Relaxed structures from a DFT study of the aqueous equilibrium [Ti(OH)4(H2O)2] + C3H7NO2 ⇌ [Ti(C3H6NO2)(OH)3(H2O)] + 2 H2O; ligand, in any protonation state: L-alaninate

They can include metastable forms and fragments. Learned potentials proposed many of the starting structures.

A dissolved species (3 C, 11 H, 1 N, 6 O and 1 Ti atoms, singlet), relaxed in B3LYP-D4 in a continuum of water:
22
pbc="F F F"
Ti -0.642 1.425 -0.488
N 0.264 -0.602 -0.723
C -0.271 -1.57 0.253
C 0.698 -2.7 0.584
C -0.748 -0.786 1.481
O -0.953 0.477 1.271
O -0.96 -1.339 2.562
H 1.272 -0.486 -0.588
H 0.137 -0.949 -1.677
H -1.193 -1.992 -0.183
H 0.24 -3.407 1.289
H 0.964 -3.248 -0.332
H 1.62 -2.3 1.036
O 0.269 1.87 -2.024
O -2.257 0.906 -1.188
O -1.069 3.084 0.221
O 1.401 1.69 0.538
H 0.911 1.354 -2.533
H -2.385 0.805 -2.145
H -0.55 3.529 0.908
H 1.355 1.774 1.504
H 1.897 2.466 0.232

A dissolved species (3 C, 11 H, 1 N, 6 O and 1 Ti atoms, singlet), relaxed in B3LYP-D4 in a continuum of water:
22
pbc="F F F"
Ti 1.805 0.415 -0.876
N -1.951 0.109 -0.401
C -1.6 -0.027 1.043
C -1.325 -1.491 1.378
C -0.382 0.849 1.374
O 0.349 1.226 0.389
O -0.162 1.119 2.56
H -1.127 -0.156 -1.018
H -2.748 -0.494 -0.638
H -2.456 0.342 1.624
H -0.458 -1.867 0.814
H -2.204 -2.108 1.139
H -1.115 -1.587 2.452
O 2.167 2.193 -1.293
O 2.517 -0.424 0.608
O 3.052 -0.284 -2.042
O 0.33 -0.404 -1.74
H -2.218 1.073 -0.635
H 1.677 2.856 -0.782
H 2.332 -0.121 1.51
H 3.032 -0.185 -3.006
H 0.485 -1.031 -2.461

A dissolved species (3 C, 9 H, 1 N, 5 O and 1 Ti atoms, singlet), relaxed in B3LYP-D4 in a continuum of water:
19
pbc="F F F"
Ti 0.607 -1.535 0.332
N -1.024 0.01 0.387
C -0.784 1.082 -0.599
C 0.02 2.232 0.011
C -0.009 0.454 -1.758
O 0.61 -0.656 -1.458
O 0.049 0.983 -2.865
H -1.156 0.395 1.326
H -1.89 -0.484 0.157
H -1.736 1.467 -0.994
H 0.198 3.01 -0.744
H 0.99 1.875 0.391
H -0.544 2.678 0.845
O 1.458 -0.691 1.696
O 1.908 -2.654 -0.307
O -0.635 -2.743 0.898
H 1.014 -0.19 2.399
H 2.321 -2.677 -1.184
H -1.398 -2.555 1.467

A dissolved species (3 C, 11 H, 1 N, 6 O and 1 Ti atoms, singlet), relaxed in B3LYP-D4 in a continuum of water:
22
pbc="F F F"
Ti -0.697 1.458 -0.483
N 0.223 -0.573 -0.692
C -0.26 -1.511 0.341
C 0.74 -2.611 0.678
C -0.706 -0.691 1.557
O -0.928 0.564 1.315
O -0.877 -1.211 2.66
H 1.239 -0.466 -0.62
H 0.042 -0.949 -1.626
H -1.19 -1.964 -0.044
H 0.981 -3.19 -0.226
H 1.67 -2.179 1.08
H 0.321 -3.298 1.427
O 0.139 1.855 -2.076
O -2.331 0.892 -1.09
O -1.121 3.141 0.17
O 1.357 1.864 0.465
H 0.71 1.296 -2.624
H -2.515 0.784 -2.036
H -0.511 3.65 0.725
H 2.119 1.818 -0.134
H 1.594 1.323 1.235

A dissolved species with 12 outer waters (3 C, 35 H, 1 N, 18 O and 1 Ti atoms, singlet), relaxed in B3LYP-D4 in a continuum of water:
58
pbc="F F F"
Ti -0.856 0.298 -0.849
N -0.123 -1.819 -1.012
C -0.824 -2.725 -0.083
C -0.001 -3.943 0.32
C -1.318 -1.886 1.096
O -1.414 -0.624 0.874
O -1.645 -2.405 2.176
H 0.88 -1.83 -0.816
H -0.226 -2.146 -1.974
H -1.748 -3.057 -0.587
H -0.589 -4.614 0.961
H 0.301 -4.502 -0.578
H 0.905 -3.637 0.867
O 0.216 0.644 -2.327
O -2.4 -0.099 -1.738
O -1.299 1.984 -0.201
O 1.069 0.5 0.329
H 1.021 0.126 -2.591
H -2.372 -0.007 -2.72
H -0.832 2.43 0.549
H 0.931 0.519 1.312
H 1.494 1.372 0.12
O 0.118 3.267 1.803
H 0.318 2.474 2.348
H 0.886 3.334 1.196
O -1.727 3.937 -1.991
H -2.111 4.709 -1.55
H -1.651 3.229 -1.294
O -1.716 0.485 -4.389
H -2.084 1.399 -4.441
H -0.9 0.585 -3.855
O 0.064 -2.555 5.855
H 1.024 -2.432 5.913
H -0.064 -3.247 5.159
O 0.736 0.815 3.003
H 0.047 0.29 3.498
H 1.543 0.767 3.538
O 3.176 -1.157 -0.347
H 2.493 -0.538 0.004
H 4.028 -0.765 -0.101
O 0.934 3.276 -2.625
H 0.684 2.32 -2.602
H 0.08 3.728 -2.46
O 2.072 2.984 -0.189
H 1.727 3.194 -1.099
H 3.021 3.173 -0.205
O -1.159 -0.615 4.27
H -0.713 -1.226 4.903
H -1.457 -1.209 3.545
O -0.533 -4.322 3.834
H -0.894 -3.719 3.144
H 0.217 -4.765 3.409
O 2.415 -0.812 -2.965
H 2.805 -0.951 -2.067
H 3.073 -0.297 -3.454
O -2.778 3.042 -4.359
H -2.426 3.407 -3.51
H -2.42 3.62 -5.049

A dissolved species with 12 outer waters (3 C, 35 H, 1 N, 18 O and 1 Ti atoms, singlet), relaxed in B3LYP-D4 in a continuum of water:
58
pbc="F F F"
Ti -0.825 0.346 0.658
N 0.068 -1.636 0.237
C -0.234 -2.659 1.255
C 0.907 -3.645 1.479
C -0.682 -1.939 2.528
O -1.036 -0.709 2.369
O -0.731 -2.523 3.62
H 1.081 -1.491 0.156
H -0.244 -1.95 -0.683
H -1.132 -3.205 0.918
H 0.622 -4.405 2.22
H 1.152 -4.155 0.535
H 1.806 -3.122 1.84
O -0.045 0.916 -0.947
O -2.449 -0.043 -0.047
O -1.247 1.942 1.579
O 1.222 0.64 1.531
H 0.923 1.015 -1.108
H -2.857 0.475 -0.805
H -0.89 2.057 2.473
H 1.211 0.682 2.522
H 1.635 1.489 1.247
O -0.593 -0.837 -3.054
H 0.21 -1.412 -3.082
H -0.425 -0.192 -2.329
O 2.234 3.059 0.62
H 1.389 3.574 0.499
H 2.839 3.626 1.121
O -3.462 1.391 -2.068
H -2.775 2.092 -2.122
H -3.331 0.871 -2.896
O -2.575 -2.368 -1.702
H -1.905 -1.945 -2.282
H -2.671 -1.701 -0.993
O 2.645 1.33 -1.396
H 2.893 1.713 -2.25
H 2.669 2.065 -0.735
O 2.912 -1.321 -0.793
H 3.821 -1.577 -0.577
H 2.943 -0.353 -0.984
O 1.619 -2.464 -2.922
H 2.155 -2.083 -2.183
H 2.203 -2.444 -3.695
O -2.877 -0.088 -4.349
H -2.686 0.491 -5.102
H -1.995 -0.386 -4.021
O -0.465 -0.701 5.652
H -0.67 -1.377 4.96
H -1.308 -0.252 5.82
O -0.214 4.172 0.338
H -0.64 3.421 0.821
H -0.504 4.022 -0.586
O 1.299 0.864 4.233
H 0.637 0.345 4.757
H 1.148 1.788 4.483
O -1.207 3.077 -2.074
H -0.837 3.246 -2.954
H -0.734 2.271 -1.735
